Relaxed point defects in BaAl2Te4 (Fddd)

Each is one defect in a periodic cell, named by the atoms that it adds and removes. Nearby atoms may have rearranged, and its site needn't be the most stable one. Unless it was free, the lattice is the bulk crystal's, which may come from another functional.

One Te vacancy (Al16Ba8Te31, charge +2), loosely relaxed in r2SCAN+rVV10:
55
Lattice="0 -11.8192 -6.9558 0 11.8192 -6.9558 12.057 0 -6.9558" pbc="T T T"
Te 12.04 1.906 -17.601
Te 12.046 -2.183 -17.368
Te 8.021 0.017 -17.449
Al 6.017 1.293 -16.315
Al 12.034 -5.99 -15.721
Ba 8.965 -2.92 -15.696
Al 12.046 1.325 -15.061
Te 12.028 -7.801 -13.869
Te 8.065 -5.884 -13.923
Te 6.05 -2.189 -13.857
Te 10.029 0.014 -13.948
Te 8.031 5.902 -13.938
Te 12.032 -3.861 -13.837
Te 2.065 -0.143 -13.821
Te 6.043 1.849 -13.773
Al 6.041 -4.62 -12.822
Al 6.021 6.179 -12.254
Ba 8.985 -8.849 -12.207
Ba 3.052 2.971 -12.211
Ba 8.994 2.988 -12.209
Al 12.042 -5.844 -12.053
Al 0 -0.252 -12.123
Al 6.066 -0.239 -12.139
Te 6.044 4.096 -10.622
Te 6.048 8.14 -10.557
Te 4.042 0.017 -10.478
Te 10.043 5.989 -10.461
Te 6.005 -8.094 -10.392
Te 10.04 -6.014 -10.369
Te 1.986 -5.866 -10.435
Te 8.082 0.027 -10.444
Te 2.012 5.827 -10.405
Te 5.999 -4.068 -10.288
Ba 8.946 -3.015 -8.764
Al 6.043 0.272 -8.785
Ba 3.14 8.79 -8.759
Al 6.001 -6.156 -8.656
Ba 3.059 -2.932 -8.746
Al 0.01 5.619 -8.701
Al 6.05 4.654 -8.08
Te 6.003 -1.816 -7.161
Te 0.021 7.808 -7.183
Te 6.035 2.216 -7.053
Te 3.998 -5.877 -6.963
Te 2.03 0.027 -7.041
Te 4.017 5.904 -6.954
Te 10.007 -0.129 -6.887
Te 0.014 3.69 -6.92
Al 0.013 -1.228 -6
Ba 3.084 2.964 -5.251
Al 5.986 -1.243 -4.627
Al 0 7.271 -4.635
Te 0.03 -2.02 -3.487
Te 3.967 0.02 -3.463
Al 0.013 -0.608 -1.334

One Te vacancy (Al16Ba8Te31, charge -2), relaxed in r2SCAN+rVV10:
55
Lattice="0 -11.8192 -6.9558 0 11.8192 -6.9558 12.057 0 -6.9558" pbc="T T T"
Te 12.022 -2.221 -17.513
Te 12.037 1.794 -17.538
Te 8.06 0.003 -17.433
Al 6.072 1.301 -16.274
Ba 9.054 -2.943 -15.675
Al 12.054 1.207 -15.017
Te 8.027 5.937 -13.951
Te 8.022 -5.892 -13.903
Te 6.041 -2.196 -13.851
Te 12.031 -7.817 -13.793
Te 12.02 -3.723 -13.822
Te 10.055 -0.016 -13.832
Te 2.205 -0.126 -13.735
Te 6.103 1.869 -13.729
Al 6.004 -4.625 -12.794
Al 0.052 -0.252 -12.303
Ba 9.073 -8.88 -12.232
Al 12.027 -5.754 -12.179
Ba 2.973 2.926 -12.221
Al 6.048 6.182 -12.224
Al 6.02 -0.238 -12.119
Ba 9.139 3.045 -12.035
Al 11.949 7.09 -11.479
Te 6.001 4.08 -10.595
Te 9.781 6.1 -10.562
Te 1.982 5.915 -10.46
Te 5.941 8.127 -10.486
Te 6.026 -8.099 -10.389
Te 10.043 -5.909 -10.416
Te 4.025 -0.015 -10.412
Te 8.027 0.044 -10.414
Te 1.76 -6.158 -10.306
Te 6.037 -4.036 -10.258
Al 11.758 3.811 -9.63
Ba 2.916 -3.067 -8.789
Al 6.018 -6.146 -8.656
Ba 9.189 -2.829 -8.651
Al 6.016 0.261 -8.721
Al 0 5.627 -8.736
Ba 2.945 8.886 -8.693
Al 5.995 4.652 -8.049
Te 10.3 0.239 -7.168
Te 6.019 -1.85 -7.121
Te 0.039 7.687 -7.095
Te 2.048 -0.033 -6.984
Te 5.969 2.221 -6.994
Te 0.01 3.646 -7.011
Te 4.019 -5.902 -6.941
Te 3.974 5.9 -6.918
Al 0.045 -1.31 -5.791
Ba 2.909 2.919 -5.095
Al 6.012 -1.269 -4.581
Te 4.027 0.029 -3.416
Te 0.095 -1.465 -3.246
Al 0.523 1.029 -1.849

One Te vacancy (Al16Ba8Te31, charge +1, atomic moments summing to 0.4 μB), loosely relaxed in r2SCAN+rVV10:
55
Lattice="0 -11.8192 -6.9558 0 11.8192 -6.9558 12.057 0 -6.9558" pbc="T T T"
Te 12.038 1.919 -17.58
Te 8.001 0.022 -17.413
Te 12.046 -2.231 -17.343
Al 5.993 1.297 -16.305
Al 12.029 -6.019 -15.715
Ba 8.989 -2.941 -15.695
Al 12.05 1.361 -15.043
Te 10.02 0.053 -13.99
Te 8.032 5.926 -13.956
Te 12.027 -7.854 -13.865
Te 8.063 -5.886 -13.913
Te 12.032 -3.864 -13.933
Te 6.06 -2.181 -13.865
Te 6.013 1.856 -13.764
Te 2.089 -0.176 -13.711
Al 6.037 -4.611 -12.829
Ba 9.004 2.986 -12.254
Al 6.027 6.188 -12.259
Ba 9.001 -8.861 -12.196
Ba 3.024 2.966 -12.203
Al 12.041 -5.818 -12.132
Al 0.003 -0.26 -12.06
Al 6.066 -0.235 -12.132
Al 12.055 7.208 -11.565
Te 6.048 4.099 -10.633
Te 6.036 8.151 -10.556
Te 4.053 0.018 -10.46
Te 2.01 5.88 -10.456
Te 10.017 5.928 -10.473
Te 6.002 -8.091 -10.396
Te 10.044 -5.973 -10.414
Te 2.008 -5.921 -10.44
Te 8.087 0.051 -10.445
Te 6.007 -4.054 -10.293
Ba 8.981 -2.967 -8.785
Al 6.054 0.276 -8.779
Al 0.014 5.664 -8.754
Ba 3.1 8.839 -8.766
Al 6.004 -6.147 -8.669
Ba 3.044 -2.95 -8.745
Al 6.054 4.663 -8.092
Te 6.005 -1.815 -7.16
Te 0.028 7.824 -7.162
Te 2.05 0.071 -7.083
Te 6.045 2.228 -7.054
Te 4.006 -5.887 -6.968
Te 4.018 5.922 -6.983
Te 0.014 3.752 -6.95
Te 9.991 -0.162 -6.78
Al 0.021 -1.202 -6.012
Ba 3.068 2.97 -5.285
Al 5.982 -1.227 -4.627
Te 0.035 -1.95 -3.502
Te 3.954 0.036 -3.477
Al 0.017 -0.936 -1.126

One Te vacancy (Al16Ba8Te31, charge -1, atomic moments summing to 0.4 μB), relaxed in r2SCAN+rVV10:
55
Lattice="0 -11.8192 -6.9558 0 11.8192 -6.9558 12.057 0 -6.9558" pbc="T T T"
Te 12.036 -2.269 -17.538
Te 12.032 1.783 -17.549
Te 8.056 -0.009 -17.419
Al 6.062 1.292 -16.28
Ba 9.07 -2.997 -15.699
Al 12.051 1.206 -15.03
Te 8.042 -5.895 -13.881
Te 6.047 -2.194 -13.859
Te 2.078 0.025 -13.865
Te 10.042 -0.03 -13.874
Te 8.043 5.933 -13.929
Te 12.025 -7.787 -13.763
Te 12.033 -3.699 -13.795
Te 6.072 1.867 -13.738
Al 6.014 -4.621 -12.796
Al 0.015 -0.262 -12.302
Ba 9.05 -8.864 -12.17
Ba 2.981 2.949 -12.159
Al 6.043 6.182 -12.223
Al 12.03 -5.71 -12.141
Al 6.026 -0.24 -12.13
Ba 9.105 2.992 -12.138
Al 12.014 7.027 -11.483
Te 6.037 4.08 -10.604
Te 5.985 8.132 -10.491
Te 6.021 -8.097 -10.373
Te 10.041 -5.903 -10.4
Te 4.015 -0.031 -10.441
Te 8.031 0.044 -10.429
Te 1.989 5.946 -10.442
Te 9.96 5.861 -10.417
Te 1.875 -6.18 -10.321
Te 6.028 -4.044 -10.257
Al 11.907 3.91 -9.518
Ba 2.933 -3.049 -8.766
Ba 9.16 -2.848 -8.676
Al 6.01 0.258 -8.747
Al 0.003 5.624 -8.73
Ba 2.942 8.933 -8.688
Al 6.024 -6.145 -8.64
Al 6.027 4.662 -8.064
Te 6.01 -1.844 -7.134
Te 10.163 0.194 -7.093
Te 0.024 7.675 -7.078
Te 2.043 -0.036 -7.001
Te 6 2.222 -7.026
Te 0.016 3.637 -7.01
Te 3.996 5.917 -6.959
Te 4.018 -5.903 -6.937
Al 0.03 -1.272 -5.792
Ba 3.001 2.938 -5.222
Al 6.014 -1.261 -4.595
Te 4.018 0.041 -3.448
Te 0.053 -1.4 -3.232
Al 0.198 1.013 -1.798

One Ba vacancy (Al16Ba7Te32, charge -2), relaxed in r2SCAN+rVV10:
55
Lattice="0 -11.8192 -6.9558 0 11.8192 -6.9558 12.057 0 -6.9558" pbc="T T T"
Te 12.03 1.849 -17.549
Te 8.023 -0.001 -17.4
Al 11.995 -7.212 -16.332
Al 6.009 1.279 -16.227
Ba 9.081 -2.954 -15.658
Al 11.988 1.298 -14.98
Te 8.025 -5.908 -13.916
Te 6.047 -2.184 -13.851
Te 2.022 -0.012 -13.893
Te 12.019 3.709 -13.939
Te 8.072 5.851 -13.941
Te 12.034 -7.766 -13.762
Te 10.007 0.019 -13.843
Te 6.125 1.879 -13.723
Al 6.012 -4.622 -12.823
Al 12.025 -1.258 -12.821
Ba 9.005 -8.865 -12.181
Al 0 -0.235 -12.222
Ba 3.067 2.954 -12.179
Al 6.1 6.114 -12.239
Al 6.098 -0.205 -12.119
Al 12.024 7.166 -11.538
Te 6.128 4.03 -10.635
Te -0.001 -2.199 -10.517
Te 4.034 -0.024 -10.463
Te 2.022 5.921 -10.466
Te 10.012 5.888 -10.508
Te 6.046 8.094 -10.506
Te 5.984 -8.117 -10.364
Te 1.999 -5.916 -10.42
Te 10.075 -5.935 -10.416
Te 8.074 0.057 -10.422
Te 12.024 2.196 -10.417
Te 5.992 -4.071 -10.28
Al 6.059 0.242 -8.781
Ba 2.984 -2.957 -8.702
Ba 9.022 -2.955 -8.701
Al 0.044 5.607 -8.726
Ba 3.044 8.863 -8.702
Al 6.058 -6.154 -8.626
Al 6.01 4.631 -8.131
Te 5.992 -1.836 -7.123
Te 0.034 7.739 -7.136
Te 1.997 0.002 -6.993
Te 10.075 0.021 -6.984
Te 5.985 2.204 -7.042
Te 4.002 5.906 -6.977
Te 4.037 -5.887 -6.939
Te 0.001 -3.712 -6.882
Al -0.001 -5.679 -5.18
Ba 2.967 2.951 -5.227
Al 6.01 -1.288 -4.579
Te 4 0.003 -3.468
Te 0.035 -1.837 -3.314
Al 0.043 0.295 -1.721

One Ba vacancy (Al16Ba7Te32, charge -1, atomic moments summing to 0.6 μB), relaxed in r2SCAN+rVV10:
55
Lattice="0 -11.8192 -6.9558 0 11.8192 -6.9558 12.057 0 -6.9558" pbc="T T T"
Al 12.054 -0.24 -19.174
Te 12.047 -2.207 -17.469
Te 12.036 1.847 -17.547
Te 8.04 -0.004 -17.403
Al 11.999 -7.213 -16.328
Al 6.029 1.284 -16.251
Ba 9.075 -2.957 -15.66
Al 11.986 1.307 -14.982
Te 8.04 -5.906 -13.916
Te 6.05 -2.187 -13.861
Te 2.019 -0.007 -13.891
Te 11.973 3.712 -13.931
Te 8.066 5.861 -13.931
Te 12.038 -7.759 -13.764
Te 12.043 -3.707 -13.843
Te 10 0.021 -13.828
Te 6.118 1.886 -13.733
Al 6.023 -4.625 -12.825
Al 12.039 -1.255 -12.811
Ba 9.011 -8.865 -12.181
Ba 3.041 2.956 -12.178
Al 6.093 6.116 -12.224
Al 12.053 -5.673 -12.135
Al 6.094 -0.21 -12.139
Al 12.036 7.159 -11.545
Te 6.121 4.022 -10.628
Te 4.049 -0.015 -10.461
Te 2.021 5.917 -10.468
Te 10.003 5.879 -10.519
Te 6.049 8.094 -10.502
Te 5.992 -8.114 -10.379
Te 2.005 -5.921 -10.408
Te 10.073 -5.933 -10.413
Te 8.067 0.04 -10.431
Te 11.969 2.196 -10.423
Te 6 -4.074 -10.279
Al 6.057 0.26 -8.762
Ba 2.987 -2.958 -8.703
Ba 9.07 -2.96 -8.699
Al 0.039 5.604 -8.727
Ba 3.037 8.862 -8.701
Al 6.054 -6.167 -8.641
Al 6.027 4.628 -8.112
Te 6.002 -1.834 -7.126
Te 0.032 7.738 -7.137
Te 1.996 0.009 -7.008
Te 10.073 0.014 -6.983
Te 5.99 2.207 -7.026
Te 4.009 5.903 -6.978
Te 4.044 -5.892 -6.943
Ba 2.951 2.952 -5.226
Al 6.022 -1.286 -4.579
Te 4.01 0.007 -3.466
Te 0.034 -1.836 -3.309
Al 0.036 0.299 -1.719

One Al vacancy (Al15Ba8Te32, charge -3), relaxed in r2SCAN+rVV10:
55
Lattice="0 -11.8192 -6.9558 0 11.8192 -6.9558 12.057 0 -6.9558" pbc="T T T"
Al 12.046 -0.092 -19.139
Te 12.036 -2.167 -17.487
Te 8.049 -0.027 -17.385
Te 12.033 1.804 -17.446
Al 12.045 -7.142 -16.318
Al 6.04 1.261 -16.251
Ba 9.089 -2.915 -15.583
Te 8.053 -5.918 -13.868
Te 2.01 -0.001 -13.93
Te 8.025 5.916 -13.948
Te 12.029 -7.736 -13.784
Te 12.033 -3.729 -13.839
Te 5.964 -2.215 -13.84
Te 9.86 -0.182 -13.732
Te 6.013 1.849 -13.714
Al 12.046 -1.187 -12.905
Al 6.004 -4.646 -12.808
Ba 9.213 2.906 -12.371
Al 6.035 6.145 -12.223
Ba 9.143 -8.906 -12.076
Al 12.037 -5.66 -12.125
Al 6.066 -0.257 -12.106
Ba 2.882 2.907 -12.065
Te 6.091 4.041 -10.616
Te 2.021 -5.899 -10.464
Te 10.03 5.938 -10.494
Te 6.055 8.111 -10.505
Te 5.994 -8.13 -10.378
Te 10.063 -5.909 -10.392
Te 4.037 -0.036 -10.433
Te 8.04 0.047 -10.399
Te 1.992 5.943 -10.446
Te 5.974 -4.072 -10.264
Ba 9.08 -2.927 -8.76
Ba 3.003 8.893 -8.759
Al 5.998 -6.178 -8.654
Al 6.028 0.252 -8.726
Ba 2.93 -2.912 -8.618
Al 0.018 5.649 -8.644
Al 6.06 4.622 -8.074
Te 6.074 -1.861 -7.125
Te 0.028 3.658 -7.123
Te 0.024 7.84 -7.147
Te 10.04 0.017 -6.998
Te 6.052 2.207 -6.995
Te 4.012 5.9 -7.012
Te 4.008 -5.929 -6.93
Te 2.125 -0.149 -6.854
Ba 2.881 2.891 -5.392
Al 6.019 -1.261 -4.594
Al 0.006 7.233 -4.616
Te 4.023 0.033 -3.466
Te 0.021 -1.826 -3.352
Te 0.019 2.221 -3.405
Al 0.004 0.232 -1.711

One Al vacancy (Al15Ba8Te32, charge -2, atomic moments summing to 0.6 μB), relaxed in r2SCAN+rVV10:
55
Lattice="0 -11.8192 -6.9558 0 11.8192 -6.9558 12.057 0 -6.9558" pbc="T T T"
Al 12.053 -0.124 -19.09
Te 12.04 1.985 -17.514
Te 12.035 -2.159 -17.438
Te 8.05 -0.003 -17.381
Al 12.05 -7.146 -16.292
Al 6.037 1.271 -16.249
Ba 9.061 -2.899 -15.562
Te 8.05 5.905 -13.953
Te 8.03 -5.897 -13.877
Te 2 0.006 -13.876
Te 12.027 -7.743 -13.761
Te 12.034 -3.714 -13.847
Te 5.955 -2.206 -13.83
Te 9.865 -0.182 -13.718
Te 6.049 1.85 -13.712
Al 12.041 -1.194 -12.871
Al 5.982 -4.638 -12.798
Ba 9.215 2.886 -12.366
Al 6.067 6.161 -12.219
Ba 9.025 -8.853 -12.124
Al 12.038 -5.643 -12.146
Al 6.061 -0.253 -12.091
Ba 3.006 2.959 -12.127
Te 6.127 4.054 -10.617
Te 10.035 5.923 -10.482
Te 2.009 5.966 -10.485
Te 6.052 8.12 -10.495
Te 5.947 -8.121 -10.375
Te 2.026 -5.907 -10.449
Te 10.046 -5.887 -10.434
Te 4.023 -0.011 -10.424
Te 8.034 0.043 -10.377
Te 5.99 -4.063 -10.255
Al 0.018 5.579 -8.754
Al 6.011 -6.169 -8.652
Ba 9.089 -2.926 -8.723
Al 6.017 0.256 -8.717
Ba 2.991 8.886 -8.726
Ba 2.956 -2.901 -8.596
Al 6.044 4.629 -8.077
Te 0.032 3.351 -7.489
Te 6.073 -1.853 -7.113
Te 0.024 7.674 -7.128
Te 6.016 2.217 -6.994
Te 3.993 5.891 -7.005
Te 4.033 -5.884 -6.924
Te 10.06 0.032 -6.941
Te 2.107 -0.144 -6.845
Ba 2.888 2.869 -5.384
Al 6.018 -1.253 -4.581
Al 0.009 7.233 -4.564
Te 4.017 0.032 -3.444
Te 0.017 2.229 -3.398
Te 0.02 -1.827 -3.31
Al 0.008 0.243 -1.687

One interstitial Te atom (Al16Ba8Te33, charge -2), loosely relaxed in r2SCAN+rVV10:
57
Lattice="0 -11.8192 -6.9558 0 11.8192 -6.9558 12.057 0 -6.9558" pbc="T T T"
Te 8.161 -0.221 -17.656
Te 12.041 -2.224 -17.504
Al 12.054 -7.19 -16.3
Al 6.674 1.454 -16.207
Ba 9.046 -2.968 -15.657
Te 9.036 2.754 -15.66
Al 12.055 5.673 -15.705
Al 11.403 1.462 -15.125
Te 8.053 -5.914 -13.896
Te 2.034 -0.013 -13.94
Te 7.987 6.027 -13.874
Te 12.039 -7.761 -13.762
Te 6.047 -2.222 -13.82
Te 9.935 -0.219 -13.665
Te 5.911 1.79 -13.684
Al 6.023 -4.654 -12.792
Al 0.007 -0.267 -12.278
Ba 9.015 2.968 -12.267
Ba 3.011 2.957 -12.178
Al 5.974 6.164 -12.21
Ba 9.086 -8.851 -12.089
Al 6.024 -0.265 -12.083
Te 0.124 1.792 -10.686
Te 6.044 4.055 -10.598
Te 10.098 -5.79 -10.489
Te 10.034 5.902 -10.469
Te 6.003 8.069 -10.463
Te 5.865 -8.067 -10.403
Te 2.022 -5.929 -10.45
Te 3.995 -0.013 -10.423
Te 8.011 0.034 -10.372
Te 12.038 2.204 -10.405
Te 2.034 5.922 -10.44
Te 5.987 -4.038 -10.263
Al 6.031 -6.149 -8.659
Ba 2.944 -2.906 -8.678
Ba 9.047 -2.92 -8.708
Al 5.983 0.242 -8.714
Ba 3.084 8.911 -8.727
Al 6.033 4.628 -8.058
Te 1.759 0.106 -7.158
Te 5.941 -1.88 -7.141
Te 0.042 7.78 -7.143
Te 3.995 -5.899 -6.968
Te 10.077 0.028 -7.033
Te 6.047 2.2 -6.999
Te 0.166 3.75 -7.013
Te 4.006 5.89 -6.955
Te 0.03 -3.745 -6.936
Al 0.053 -1.327 -5.852
Al 0.054 -5.653 -5.195
Ba 3.012 2.799 -5.226
Al 5.984 -1.331 -4.593
Al 0.006 7.164 -4.616
Te 0.091 -1.878 -3.306
Te 4.267 0.102 -3.296
Al 0.046 0.246 -1.738

One interstitial Te atom (Al16Ba8Te33, charge -1, atomic moments summing to 0.6 μB), loosely relaxed in r2SCAN+rVV10:
57
Lattice="0 -11.8192 -6.9558 0 11.8192 -6.9558 12.057 0 -6.9558" pbc="T T T"
Te 12.032 -2.213 -17.47
Te 8.109 -0.118 -17.537
Al 12.047 -7.185 -16.3
Al 6.382 1.443 -16.242
Ba 9.044 -2.979 -15.658
Te 9.043 2.7 -15.66
Al 11.703 1.446 -15.082
Te 8.057 -5.911 -13.883
Te 12.045 -3.734 -13.856
Te 2.037 -0.018 -13.933
Te 7.999 5.934 -13.942
Te 12.025 -7.762 -13.761
Te 6.053 -2.215 -13.848
Te 9.982 -0.116 -13.783
Te 5.916 1.806 -13.68
Al 6.016 -4.644 -12.808
Al 0.022 -0.282 -12.264
Ba 9.031 2.936 -12.227
Ba 3.016 2.962 -12.183
Al 6.007 6.143 -12.227
Ba 9.061 -8.879 -12.137
Al 6.007 -0.281 -12.098
Te 0.122 1.805 -10.683
Te 6.05 4.056 -10.597
Te 2.031 5.926 -10.451
Te 10.031 5.903 -10.48
Te 6.043 8.082 -10.499
Te 5.85 -8.042 -10.442
Te 2.022 -5.925 -10.44
Te 10.089 -5.889 -10.42
Te 3.992 -0.021 -10.429
Te 8.018 0.006 -10.413
Te 12.044 2.2 -10.384
Te 5.979 -4.027 -10.274
Al 5.988 -6.137 -8.682
Ba 2.947 -2.924 -8.673
Ba 9.043 -2.942 -8.706
Al 5.999 0.241 -8.741
Al 0.042 5.681 -8.724
Ba 3.082 8.897 -8.734
Al 6.041 4.63 -8.057
Te 5.98 -1.865 -7.135
Te 1.858 0.089 -7.104
Te 0.047 7.788 -7.13
Te 3.998 -5.891 -6.957
Te 10.072 0.002 -6.999
Te 6.041 2.194 -7.018
Te 0.181 3.774 -6.968
Te 4.005 5.893 -6.97
Al 0.046 -1.298 -5.857
Al 0.023 -5.674 -5.179
Ba 3.014 2.86 -5.224
Al 5.986 -1.302 -4.592
Al 0.011 7.178 -4.599
Te 4.17 0.089 -3.352
Te 0.057 -1.857 -3.318
Al 0.033 0.245 -1.712

One interstitial Ba atom (Al16Ba9Te32, charge +2), loosely relaxed in r2SCAN+rVV10:
57
Lattice="0 -11.8192 -6.9558 0 11.8192 -6.9558 12.057 0 -6.9558" pbc="T T T"
Al 12.052 -0.241 -19.191
Te 11.993 1.831 -17.57
Te 11.972 -2.22 -17.451
Te 8.007 -0.083 -17.351
Al 5.973 1.26 -16.26
Al 12.042 5.617 -15.726
Ba 9.025 -2.966 -15.249
Al 12.05 1.281 -15.029
Te 12.002 7.738 -14.1
Te 7.999 5.904 -14
Te 2.009 -0.031 -13.893
Te 7.983 -5.964 -13.849
Te 5.957 -2.214 -13.82
Te 10.057 0.031 -13.839
Te 12.002 -7.776 -13.74
Te 6.031 1.852 -13.742
Al 5.927 -4.677 -12.831
Ba 9.022 8.848 -12.327
Ba 8.982 -8.943 -12.197
Ba 2.989 2.943 -12.16
Ba 9.058 3.017 -12.197
Al 5.99 6.122 -12.234
Al 12.051 -5.694 -12.117
Al 5.982 -0.233 -12.123
Te 6.044 4.049 -10.616
Te 10.029 -6.033 -10.452
Te 8.007 0.102 -10.461
Te 6.076 8.101 -10.491
Te 6.007 -8.146 -10.379
Te 2.047 -5.935 -10.397
Te 3.982 -0.023 -10.432
Te 12.026 2.216 -10.37
Te 2.001 5.912 -10.438
Te 10.035 5.978 -10.386
Te 5.887 -4.09 -10.3
Al 0.01 -7.191 -9.3
Ba 9.02 -2.965 -9.276
Al 6.002 0.269 -8.769
Al 5.928 -6.175 -8.68
Ba 2.959 -2.946 -8.688
Ba 3.02 8.835 -8.687
Al 5.985 4.603 -8.073
Te 6.047 -1.857 -7.143
Te 2.04 0.017 -7.013
Te 10.038 -0.022 -7.037
Te 5.978 2.177 -7.014
Te 0.002 3.708 -7.022
Te 3.938 5.867 -7.013
Te 3.974 -5.897 -6.933
Te 0.033 -3.717 -6.858
Al 0.055 -1.257 -5.867
Ba 2.987 2.942 -5.23
Al 5.905 -1.247 -4.585
Al 0.083 7.131 -4.587
Te 3.935 0.002 -3.445
Te 0.093 -1.839 -3.339
Al 0.048 0.245 -1.719

One interstitial Ba atom (Al16Ba9Te32, charge +1, atomic moments summing to 0.4 μB), relaxed in r2SCAN+rVV10:
57
Lattice="0 -11.8192 -6.9558 0 11.8192 -6.9558 12.057 0 -6.9558" pbc="T T T"
Te 12 1.836 -17.567
Te 11.992 -2.206 -17.462
Te 8.015 -0.08 -17.336
Al 5.977 1.262 -16.277
Al 12.042 5.63 -15.725
Ba 9.021 -2.96 -15.362
Al 12.042 1.279 -15.023
Te 12.005 7.744 -14.099
Te 12.056 3.713 -13.981
Te 7.99 5.909 -14.001
Te 2.018 -0.029 -13.895
Te 12.011 -7.769 -13.752
Te 7.99 -5.953 -13.849
Te 5.962 -2.214 -13.822
Te 10.05 0.024 -13.837
Te 6.023 1.845 -13.751
Al 5.931 -4.674 -12.832
Ba 9.024 8.85 -12.312
Ba 8.974 -8.939 -12.18
Al 0 -0.232 -12.237
Ba 2.989 2.944 -12.17
Ba 9.064 3.006 -12.174
Al 5.988 6.118 -12.236
Al 12.053 -5.691 -12.123
Al 5.984 -0.237 -12.123
Te 6.036 4.043 -10.613
Te 10.032 -6.022 -10.452
Te 8.007 0.087 -10.456
Te 6.054 8.088 -10.495
Te 5.995 -8.135 -10.378
Te 2.046 -5.93 -10.409
Te 3.982 -0.013 -10.432
Te 12.036 2.206 -10.368
Te 2.003 5.906 -10.44
Te 10.026 5.97 -10.377
Te 5.897 -4.09 -10.301
Al 0.005 -7.191 -9.319
Ba 9.016 -2.967 -9.189
Al 6.003 0.254 -8.764
Al 5.922 -6.169 -8.675
Ba 2.968 -2.946 -8.686
Ba 3.02 8.833 -8.685
Al 5.995 4.602 -8.067
Te 6.041 -1.865 -7.139
Te 2.04 0.018 -7.01
Te 10.047 -0.017 -7.034
Te 5.983 2.171 -7.015
Te 3.939 5.863 -7.009
Te 3.965 -5.895 -6.931
Te 0.025 -3.715 -6.861
Al 0.05 -1.259 -5.868
Ba 2.988 2.941 -5.228
Al 5.91 -1.264 -4.576
Al 0.074 7.145 -4.583
Te 3.935 -0.004 -3.451
Te 0.086 -1.839 -3.34
Al 0.052 0.239 -1.716

One interstitial Al atom (Al17Ba8Te32, charge +3), relaxed in r2SCAN+rVV10:
57
Lattice="0 -11.8192 -6.9558 0 11.8192 -6.9558 12.057 0 -6.9558" pbc="T T T"
Al 11.969 -0.269 -19.018
Te 8.162 0.009 -17.475
Te 12.038 1.855 -17.524
Al 6.267 1.463 -16.5
Ba 9.115 -2.948 -15.674
Al 11.989 5.649 -15.71
Al 12.053 1.288 -14.974
Al 4.459 -0.166 -14.654
Te 12.05 7.742 -14.081
Te 12.052 3.724 -13.974
Te 7.977 -5.816 -13.917
Te 12.036 -3.737 -13.872
Te 1.953 -0.057 -13.928
Te 10.021 0.004 -13.889
Te 8.036 5.864 -13.927
Te 12.051 -7.768 -13.758
Te 6.004 -2.145 -13.799
Te 5.947 1.818 -13.819
Al 12.051 -1.305 -12.855
Al 5.887 -4.807 -12.742
Ba 9.074 -8.802 -12.267
Al 6.042 6.154 -12.226
Al 11.979 -5.671 -12.144
Ba 2.96 2.998 -12.113
Ba 9.137 2.982 -12.128
Al 6.142 -0.267 -11.922
Te 6.051 4.042 -10.635
Te 0.038 -2.255 -10.476
Te 1.933 5.851 -10.471
Te 6.021 -7.966 -10.445
Te 2.04 -5.913 -10.414
Te 9.986 -5.914 -10.435
Te 4.053 0.026 -10.418
Te 10.04 5.913 -10.429
Te 6.063 8.084 -10.439
Te 5.973 -3.999 -10.284
Te 12.049 -1.885 -10.319
Te 8.128 0.068 -10.327
Al 0.011 -7.166 -9.32
Ba 2.887 8.645 -8.859
Al 12.033 0.228 -8.795
Ba 2.978 -2.96 -8.653
Ba 9.05 -2.984 -8.66
Al 6.05 0.296 -8.687
Al 6 -6.084 -8.611
Al 6.02 4.632 -8.102
Te 5.999 -1.834 -7.108
Te 10.154 0.012 -6.975
Te 6.025 2.235 -6.975
Te 3.93 5.868 -7.042
Te 4.004 -5.892 -6.92
Te 2.028 0.005 -6.94
Ba 2.973 3 -5.253
Al 6.168 -1.374 -4.574
Al 0.017 7.133 -4.601
Te 4.095 0.007 -3.385
Te 0.067 2.222 -3.445

One interstitial Al atom (Al17Ba8Te32, charge +2, atomic moments summing to 0.5 μB), relaxed in r2SCAN+rVV10:
57
Lattice="0 -11.8192 -6.9558 0 11.8192 -6.9558 12.057 0 -6.9558" pbc="T T T"
Al 11.839 -0.24 -19.041
Te 8.164 -0.008 -17.477
Te 11.988 1.873 -17.511
Te 12.039 -2.231 -17.43
Al 6.242 1.44 -16.522
Al 12.014 5.655 -15.701
Ba 9.109 -2.968 -15.649
Al 12.027 1.295 -14.973
Al 4.43 -0.228 -14.684
Te 12.052 3.73 -13.96
Te 8.023 -5.877 -13.937
Te 10.016 -0.002 -13.876
Te 8.046 5.868 -13.921
Te 12.051 -7.755 -13.751
Te 12.05 -3.716 -13.84
Te 6.159 -2.229 -13.762
Te 1.852 -0.076 -13.814
Te 5.975 1.783 -13.839
Al 5.976 -4.775 -12.745
Ba 9.051 -8.806 -12.254
Al 6.046 6.159 -12.225
Al 12.01 -5.666 -12.126
Ba 2.954 2.972 -12.116
Ba 9.136 2.978 -12.124
Al 6.163 -0.287 -11.97
Al 12.055 7.163 -11.555
Te 6.046 4.042 -10.641
Te 6.033 -7.971 -10.454
Te 1.964 5.87 -10.452
Te 6.075 8.101 -10.464
Te 2.024 -5.901 -10.424
Te 10.011 -5.924 -10.429
Te 4.065 -0.007 -10.445
Te 10.036 5.911 -10.432
Te 5.979 -4.031 -10.262
Te 8.131 0.066 -10.34
Al 0.007 -7.17 -9.322
Ba 2.95 8.725 -8.799
Ba 9.059 -2.99 -8.688
Ba 2.965 -2.949 -8.679
Al 12.006 0.241 -8.706
Al 6.05 0.285 -8.712
Al 6.011 -6.106 -8.606
Al 6.029 4.62 -8.102
Te 6.003 -1.846 -7.143
Te 0.005 7.753 -7.128
Te 2.017 0.016 -6.963
Te 10.013 0.025 -7.002
Te 6.006 2.219 -6.988
Te 3.982 5.893 -7.019
Te 4.006 -5.899 -6.921
Al 0 -1.282 -5.865
Ba 2.98 3.009 -5.26
Al 6.154 -1.342 -4.613
Te 4.103 0.064 -3.532
Te 0.065 2.211 -3.412
Te 0.014 -1.856 -3.328
